Relaxed structures: amorphous Si80Al20 oxynitride with 74% N

A learned potential made each cell by melting and quenching, and DFT then relaxed it at 0 K.

A cell of the glass, with its volume free (Al8N42O15Si33), relaxed in r2SCAN+rVV10:
98
Lattice="10.3949 0 0 0 10.3949 0 0 0 10.3949" pbc="T T T"
O 6.16 6.391 0.065
Si 7.016 7.738 0.249
N 5.929 9.029 0.29
N 0.108 1.625 0.491
O 1.95 3.737 0.685
Si 3.333 6.299 0.729
N 9.915 6.829 0.937
Si 9.065 2.624 0.983
Si 4.337 8.992 0.997
Al 1.93 0.337 1.243
N 3.704 0.119 1.308
Si 6.326 1.62 1.526
N 5.187 2.896 1.452
Si 1.001 2.785 1.56
O 2.037 6.587 1.676
Si 0.811 7.651 1.717
N 7.664 7.984 1.809
N 10.019 3.712 1.93
N 1.127 9.307 2.013
N 7.814 2.244 2.071
O 4.282 5.836 2.15
Si 8.928 7.067 2.336
O 6.066 0.368 2.541
N 1.807 1.779 2.634
Al 4.802 4.12 2.704
N 4.672 8.546 2.664
Al 6.505 9.004 2.679
Al 4.323 0.038 3.012
N 8.399 5.76 3.243
N 10.376 7.652 3.35
Si 9.642 4.548 3.362
Al 4.112 7.053 3.536
Si 0.336 9.462 3.582
Si 7.521 2.816 3.716
O 3.41 3.747 3.714
N 9.391 10.377 3.656
N 6.31 4.097 3.763
Si 2.785 2.284 3.917
N 0.74 5.151 4.048
Si 7.015 5.521 4.338
N 3.851 1.071 4.448
N 6.939 9.122 4.438
N 8.938 3.46 4.472
Si 0.966 6.806 4.511
O 5.728 6.776 4.602
N 2.601 7.362 4.593
Si 8.07 10.372 4.598
N 7.233 1.501 4.729
N 1.144 9.632 5.255
O 1.749 2.733 5.372
Si 1.161 4.332 5.438
Si 6.022 8.305 5.562
Si 2.678 8.633 5.787
N 4.399 9.17 5.798
N 7.664 5.385 5.898
Si 4.344 0.568 6.024
O 0.31 7.091 5.983
Si 8.683 4.002 6.112
N 8.468 0.016 6.363
Si 7.297 1.481 6.432
O 2.121 5.159 6.479
Si 10.305 10.221 6.49
N 10.287 4.225 6.582
O 5.756 1.014 6.773
N 7.138 7.915 6.87
Si 1.711 2.174 7.047
N 3.124 1.223 7.101
N 7.876 2.889 7.197
Si 7.13 6.208 7.301
N 0.374 1.201 7.404
Si 0.671 7.63 7.499
N 2.293 8.294 7.5
O 5.548 6.072 7.632
Si 0.971 4.901 7.723
N 9.945 8.946 7.714
Si 8.173 9.043 7.652
N 1.669 3.439 8.352
N 8.156 5.405 8.49
N 0.527 6.306 8.571
O 7.337 10.094 8.578
Si 7.644 3.77 8.735
Si 3.372 0.898 8.792
N 4.426 9.96 8.768
Si 3.027 8.884 8.987
Al 0.437 0.874 9.224
N 6.035 3.798 9.186
Al 5.315 5.46 9.231
O 8.177 7.873 9.436
N 3.726 2.345 9.548
Si 5.992 10.2 9.484
N 2.017 10.358 9.519
Al 9.334 6.451 9.566
Si 2.748 3.719 9.674
O 8.6 3.145 9.912
N 3.583 5.194 9.865
Si 5.271 2.69 10.146
N 6.234 1.276 10.253
N 3.43 7.898 10.368

A cell of the glass, with its volume free (Al9N43O15Si33), relaxed in r2SCAN+rVV10:
100
Lattice="10.2975 0 0 0 10.2975 0 0 0 10.2975" pbc="T T T"
Si 5.134 7.679 0.048
O 3.896 0.953 0.134
Si 2.954 2.398 0.074
N 1.341 1.973 0.492
N 7.308 4.633 0.51
Si 3.769 5.109 0.516
N 2.013 5.517 0.474
N 6.335 9.059 0.522
Si 8.855 5.464 0.574
Si 7.324 2.942 0.874
N 8.983 2.648 0.969
N 8.526 7.069 1.146
N 3.723 3.519 1.2
N 4.484 6.558 1.225
Al 1.763 8.607 1.465
Al 3.851 0.527 1.86
N 9.826 5.107 2.005
Si 1.258 5.515 2.06
O 3.358 9.14 2.131
Al 1.123 1.346 2.248
Si 6.452 9.391 2.28
O 0.847 9.85 2.36
N 5.486 0.52 2.495
Al 9.288 3.325 2.647
N 2.84 1.688 2.831
N 7.147 2.888 2.781
N 1.428 7.137 2.776
Si 4.988 6.51 2.893
Si 3.574 3.572 2.99
Si 8.74 6.474 2.97
O 2.184 4.58 3.054
O 7.247 5.721 3.109
N 5.822 8.041 3.095
N 4.939 4.79 3.156
N 7.694 10.213 3.198
N 0.067 2.188 3.437
Si 6.656 1.259 3.524
Si 6.507 4.349 3.595
N 9.016 7.973 3.717
Al 0.327 8.798 3.687
Al 4.312 8.832 3.796
O 9.33 5.524 4.286
Si 2.184 6.936 4.363
N 3.915 6.977 4.357
Si 3.175 1.354 4.492
Si 8.33 9.307 4.498
N 4.049 2.832 4.619
O 9.833 10.102 4.737
Si 0.151 1.397 4.884
O 1.678 8.524 4.916
N 3.83 10.109 4.969
N 6.27 1.327 5.203
N 6.589 4.029 5.284
N 1.73 1.006 5.385
N 1.389 5.963 5.518
Si 5.444 2.779 5.646
Si 9.931 5.941 5.719
Si 2.381 9.793 5.865
O 9.656 2.122 6.026
N 7.524 9.297 5.996
Si 4.983 6.443 6.191
O 9.502 7.319 6.412
N 6.693 6.413 6.487
Si 6.69 0.345 6.623
Si 7.411 4.849 6.581
N 9.144 4.737 6.683
O 4.62 7.907 6.707
N 3.842 5.221 6.819
Si 2.169 5.67 7.001
Al 7.993 7.871 7.1
N 5.177 2.777 7.343
Al 9.358 1.291 7.477
N 2.685 9.427 7.483
N 7.589 1.427 7.586
Si 4.357 9.072 7.782
O 0.007 10.157 7.773
N 1.297 4.531 7.926
N 5.576 10.181 7.924
Si 4.145 3.936 8.048
Si 9.925 4.227 8.092
N 7.127 4.258 8.201
Si 6.651 2.59 8.327
N 1.899 6.849 8.258
O 9.832 2.619 8.667
Si 2.288 8.389 8.816
O 3.08 2.962 8.86
N 8.604 8.416 8.891
Si 9.975 9.415 9.188
Si 1.181 5.673 9.283
N 4.701 4.891 9.377
N 3.966 8.421 9.368
Si 6.393 5.203 9.457
N 9.795 5.299 9.467
N 6.441 6.909 9.509
Al 5.637 0.415 9.756
N 6.425 2.091 9.988
N 1.135 8.784 9.999
O 9.484 0.402 10.098
Si 10.047 1.93 10.225
Si 7.681 7.906 10.199
